Relaxed point defects in C7W4Ti3 (P3m1)

Each is one defect in a periodic cell, named by the atoms that it adds and removes. Nearby atoms may have rearranged, and its site needn't be the most stable one. Unless it was free, the lattice is the bulk crystal's, which may come from another functional.

Cu in place of one Ti atom (C63CuTi26W36), relaxed in r2SCAN:
126
Lattice="-8.9147 0 0 4.4574 -7.7204 0 0 0 18.8237" pbc="T T T"
C -1.488 -7.719 0.039
C 1.488 -7.719 0.039
C -4.457 -2.575 0.039
C -2.933 -5.125 0.081
C 0 -5.148 0.053
C 2.933 -5.125 0.081
C -7.428 -2.573 0.053
C -1.487 -2.573 0.053
C 0 -0.044 0.081
W -4.457 -6.005 1.384
W -1.487 -6.019 1.377
W 1.487 -6.019 1.377
W -5.93 -3.425 1.377
W -2.985 -3.425 1.377
W 0 -3.431 1.372
W -4.457 -0.858 1.371
W -7.417 -0.85 1.377
W -1.498 -0.85 1.377
C -4.457 -7.713 2.81
C -5.937 -5.151 2.81
C -2.978 -5.151 2.81
C 0 -5.148 2.813
C -4.457 -2.573 2.82
C -1.486 -2.573 2.813
C 1.486 -2.573 2.813
C -5.943 0 2.82
C -2.972 0 2.82
W -4.457 -6.005 4.204
W -1.488 -6.004 4.203
W 1.488 -6.004 4.203
W -5.943 -3.433 4.203
W -2.972 -3.433 4.203
W 0 -3.431 4.199
W -7.43 -0.857 4.203
W -4.457 -0.858 4.199
W -1.484 -0.857 4.203
C -2.972 -5.147 5.616
C 0 -5.147 5.615
C 2.972 -5.147 5.616
C -4.457 -2.574 5.612
C -1.486 -2.573 5.615
C 1.486 -2.573 5.615
C -5.944 0 5.612
C -2.971 0 5.612
C 0 0 5.616
W -4.457 -6.005 7.026
W -1.486 -6.005 7.024
W 1.486 -6.005 7.024
W -5.943 -3.431 7.024
W -2.972 -3.431 7.024
W 0 -3.431 7.023
W -7.429 -0.858 7.024
W -4.457 -0.858 7.023
W -1.486 -0.858 7.024
C -2.971 -5.147 8.406
C 0 -5.147 8.407
C 2.971 -5.147 8.406
C -4.457 -2.574 8.406
C -1.486 -2.573 8.407
C 1.486 -2.573 8.407
C -5.943 0 8.406
C -2.971 0 8.406
C 0 -0.001 8.406
W -4.457 -6.005 9.844
W -1.486 -6.005 9.843
W 1.486 -6.005 9.843
W -5.942 -3.432 9.843
W -2.972 -3.432 9.843
W 0 -3.431 9.843
W -7.429 -0.857 9.843
W -4.457 -0.858 9.844
W -1.486 -0.857 9.843
C 4.457 -7.719 11.118
C -2.973 -5.148 11.118
C 0 -5.148 11.118
C 2.973 -5.148 11.118
C -4.457 -2.574 11.118
C -1.486 -2.573 11.118
C 1.486 -2.573 11.118
C -5.944 0 11.118
C -2.971 0 11.118
Ti -2.971 -6.863 12.404
Ti 0 -6.858 12.394
Ti 2.971 -6.863 12.404
Ti -4.457 -4.289 12.404
Ti -1.485 -4.289 12.401
Ti 1.485 -4.289 12.401
Ti -5.947 -1.718 12.394
Ti -2.968 -1.718 12.394
Ti 0 -1.716 12.401
C -4.457 -6.005 13.678
C -1.484 -6.005 13.667
C 1.484 -6.005 13.667
C -5.944 -3.43 13.667
C -2.971 -3.43 13.667
C 0 -3.431 13.67
C -7.428 -0.859 13.667
C -4.457 -0.858 13.68
C -1.486 -0.859 13.667
Ti -4.457 -7.716 14.931
Ti -1.491 -7.717 14.922
Ti 1.491 -7.717 14.922
Ti -5.939 -5.149 14.931
Ti -2.975 -5.149 14.931
Ti 0 -5.146 14.927
Ti -4.457 -2.579 14.922
Ti -1.485 -2.574 14.927
Ti 1.485 -2.574 14.927
C -2.963 -6.868 16.214
C 0 -6.859 16.229
C 2.963 -6.868 16.214
C -4.457 -4.279 16.214
C -1.494 -4.294 16.231
C 1.494 -4.294 16.231
C -5.946 -1.718 16.229
C -2.968 -1.718 16.229
C 0 -1.706 16.231
Cu -4.457 -6.005 17.449
Ti -1.515 -6.006 17.432
Ti 1.515 -6.006 17.432
Ti -5.927 -3.456 17.432
Ti -2.987 -3.456 17.432
Ti 0 -3.431 17.44
Ti -4.457 -0.858 17.423
Ti -7.442 -0.832 17.432
Ti -1.473 -0.832 17.432

Cu in place of one W atom (C63CuTi27W35), relaxed in r2SCAN:
126
Lattice="-8.9147 0 0 4.4574 -7.7204 0 0 0 18.8237" pbc="T T T"
C -2.894 -5.102 0.047
C 2.894 -5.102 0.047
C 0 -0.09 0.047
C 0 -5.156 0.055
C -7.421 -2.569 0.055
C -4.457 -2.571 0.057
C -1.493 -2.569 0.055
C -5.941 -0.001 0.057
C -2.974 -0.001 0.057
Cu -4.457 -6.005 1.268
W -1.481 -5.985 1.386
W 1.481 -5.985 1.386
W -5.963 -3.437 1.386
W -2.952 -3.437 1.386
W 0 -3.431 1.395
W -7.443 -0.872 1.386
W -4.457 -0.858 1.382
W -1.471 -0.872 1.386
C 0 -5.15 2.815
C -7.426 -2.572 2.815
C -4.457 -2.574 2.801
C -1.488 -2.572 2.815
C -5.943 0 2.801
C -2.971 0 2.801
C -2.878 -5.093 2.86
C 2.878 -5.093 2.86
C 0 -0.108 2.86
W -4.457 -6.005 4.121
W -1.482 -6.001 4.202
W 1.482 -6.001 4.202
W -5.948 -3.43 4.202
W -2.966 -3.43 4.202
W 0 -3.431 4.206
W -7.43 -0.863 4.202
W -4.457 -0.858 4.205
W -1.484 -0.863 4.202
C -4.457 -7.71 5.594
C -5.934 -5.152 5.594
C -2.98 -5.152 5.594
C 0 -5.145 5.616
C -4.457 -2.574 5.621
C -1.485 -2.574 5.616
C 1.485 -2.574 5.616
C -5.943 0 5.621
C -2.971 0 5.621
W -4.457 -6.005 7.003
W -1.489 -6.006 7.02
W 1.489 -6.006 7.02
W -5.941 -3.433 7.02
W -2.974 -3.433 7.02
W 0 -3.431 7.023
W -7.43 -0.855 7.02
W -4.457 -0.858 7.02
W -1.485 -0.855 7.02
C -4.457 -7.714 8.398
C -5.938 -5.15 8.398
C -2.977 -5.15 8.398
C 0 -5.147 8.403
C -4.457 -2.572 8.402
C -1.486 -2.574 8.403
C 1.486 -2.574 8.403
C -5.942 -0.001 8.402
C -2.973 -0.001 8.402
W -4.457 -6.005 9.834
W -1.486 -6.005 9.84
W 1.486 -6.005 9.84
W -5.942 -3.431 9.84
W -2.972 -3.431 9.84
W 0 -3.431 9.839
W -7.429 -0.857 9.84
W -4.457 -0.858 9.839
W -1.486 -0.857 9.84
C -2.971 -5.147 11.115
C 0 -5.148 11.116
C 2.971 -5.147 11.115
C -7.428 -2.573 11.116
C -4.457 -2.575 11.116
C -1.487 -2.573 11.116
C -5.944 0.001 11.116
C -2.971 0.001 11.116
C 0 -0.001 11.115
Ti -2.972 -6.862 12.407
Ti 0 -6.862 12.408
Ti 2.972 -6.862 12.407
Ti -4.457 -4.29 12.407
Ti -1.485 -4.289 12.407
Ti 1.485 -4.289 12.407
Ti -5.943 -1.716 12.408
Ti -2.971 -1.716 12.408
Ti 0 -1.716 12.407
C -4.457 -6.005 13.672
C -1.487 -6.004 13.67
C 1.487 -6.004 13.67
C -5.943 -3.433 13.67
C -2.972 -3.433 13.67
C 0 -3.431 13.666
C -7.43 -0.857 13.67
C -4.457 -0.858 13.672
C -1.485 -0.857 13.67
Ti 4.457 -7.719 14.933
Ti -2.972 -5.147 14.933
Ti 0 -5.147 14.931
Ti 2.972 -5.147 14.933
Ti -4.457 -2.574 14.93
Ti -1.485 -2.574 14.931
Ti 1.485 -2.574 14.931
Ti -5.944 0 14.93
Ti -2.971 0 14.93
C -2.982 -6.856 16.242
C 0 -6.865 16.23
C 2.982 -6.856 16.242
C -4.457 -4.301 16.242
C -1.483 -4.288 16.23
C 1.483 -4.288 16.23
C -5.941 -1.715 16.23
C -2.973 -1.715 16.23
C 0 -1.719 16.23
Ti -1.487 -6.007 17.433
Ti 1.487 -6.007 17.433
Ti -5.941 -3.431 17.433
Ti -2.974 -3.431 17.433
Ti 0 -3.431 17.44
Ti -7.428 -0.856 17.433
Ti -4.457 -0.858 17.438
Ti -1.487 -0.856 17.433
Ti -4.457 -6.005 17.478

Cu in place of one C atom (C62CuTi27W36), relaxed in r2SCAN:
126
Lattice="-8.9147 0 0 4.4574 -7.7204 0 0 0 18.8237" pbc="T T T"
C -1.488 -7.719 0.055
C 1.488 -7.719 0.055
C -2.971 -5.147 0.06
C 0 -5.146 0.063
C 2.971 -5.147 0.06
C -4.457 -2.576 0.055
C -1.485 -2.574 0.063
C 1.485 -2.574 0.063
C 0 -0.001 0.06
W -4.457 -6.005 1.388
W -1.486 -6.005 1.39
W 1.486 -6.005 1.39
W -5.942 -3.431 1.39
W -2.972 -3.431 1.39
W 0 -3.431 1.393
W -7.428 -0.857 1.39
W -4.457 -0.858 1.384
W -1.486 -0.857 1.39
C -2.972 -5.147 2.818
C 0 -5.148 2.819
C 2.972 -5.147 2.818
C -4.457 -2.572 2.817
C -1.486 -2.573 2.819
C 1.486 -2.573 2.819
C -5.942 -0.001 2.817
C -2.973 -0.001 2.817
C 0 0 2.818
W -4.457 -6.005 4.201
W -1.486 -6.005 4.201
W 1.486 -6.005 4.201
W -5.943 -3.431 4.201
W -2.972 -3.431 4.201
W 0 -3.431 4.202
W -7.429 -0.858 4.201
W -4.457 -0.858 4.199
W -1.486 -0.858 4.201
C -2.972 -5.147 5.61
C 0 -5.147 5.61
C 2.972 -5.147 5.61
C -4.457 -2.573 5.608
C -1.486 -2.574 5.61
C 1.486 -2.574 5.61
C -5.943 0 5.608
C -2.972 0 5.608
C 0 0 5.61
W -4.457 -6.005 7.014
W -1.485 -6.004 7.012
W 1.485 -6.004 7.012
W -5.944 -3.431 7.012
W -2.971 -3.431 7.012
W 0 -3.431 7.015
W -7.429 -0.859 7.012
W -4.457 -0.858 7.011
W -1.486 -0.859 7.012
C -2.969 -5.146 8.393
C 0 -5.141 8.394
C 2.969 -5.146 8.393
C -4.457 -2.573 8.393
C -1.481 -2.576 8.394
C 1.481 -2.576 8.394
C -5.943 0 8.393
C -2.972 0 8.393
C 0 -0.003 8.393
W -4.457 -6.005 9.825
W -1.48 -5.998 9.82
W 1.48 -5.998 9.82
W -5.952 -3.429 9.82
W -2.963 -3.429 9.82
W 0 -3.431 9.836
W -7.432 -0.866 9.82
W -4.457 -0.858 9.815
W -1.483 -0.866 9.82
C -2.967 -5.145 11.097
C 0 -5.144 11.111
C 2.967 -5.145 11.097
C -4.457 -2.556 11.089
C -1.483 -2.575 11.111
C 1.483 -2.575 11.111
C -5.928 -0.009 11.089
C -2.987 -0.009 11.089
C 0 -0.005 11.097
Ti -2.864 -6.925 12.263
Ti 2.864 -6.925 12.263
Ti -4.457 -4.165 12.263
Ti 0 -6.856 12.415
Ti -1.491 -4.292 12.413
Ti 1.491 -4.292 12.413
Ti -5.949 -1.719 12.415
Ti -2.966 -1.719 12.415
Ti 0 -1.71 12.413
Cu -4.457 -6.005 13.694
C -1.493 -6.004 13.665
C 1.493 -6.004 13.665
C -5.94 -3.438 13.665
C -2.975 -3.438 13.665
C 0 -3.431 13.668
C -7.433 -0.852 13.665
C -4.457 -0.858 13.671
C -1.482 -0.852 13.665
Ti -1.495 -7.715 14.926
Ti 1.495 -7.715 14.926
Ti 0 -5.151 14.929
Ti -7.425 -2.571 14.929
Ti -4.457 -2.584 14.926
Ti -1.489 -2.571 14.929
Ti -2.852 -5.078 15.055
Ti 2.852 -5.078 15.055
Ti 0 -0.139 15.055
C -2.971 -6.863 16.247
C 0 -6.865 16.237
C 2.971 -6.863 16.247
C -4.457 -4.288 16.247
C -5.941 -1.714 16.237
C -2.974 -1.714 16.237
C -1.475 -4.283 16.254
C 1.475 -4.283 16.254
C 0 -1.728 16.254
Ti -4.457 -6.005 17.445
Ti -4.457 -0.858 17.432
Ti -1.476 -6.011 17.464
Ti 1.476 -6.011 17.464
Ti -5.942 -3.42 17.464
Ti -2.972 -3.42 17.464
Ti 0 -3.431 17.473
Ti -7.419 -0.863 17.464
Ti -1.496 -0.863 17.464
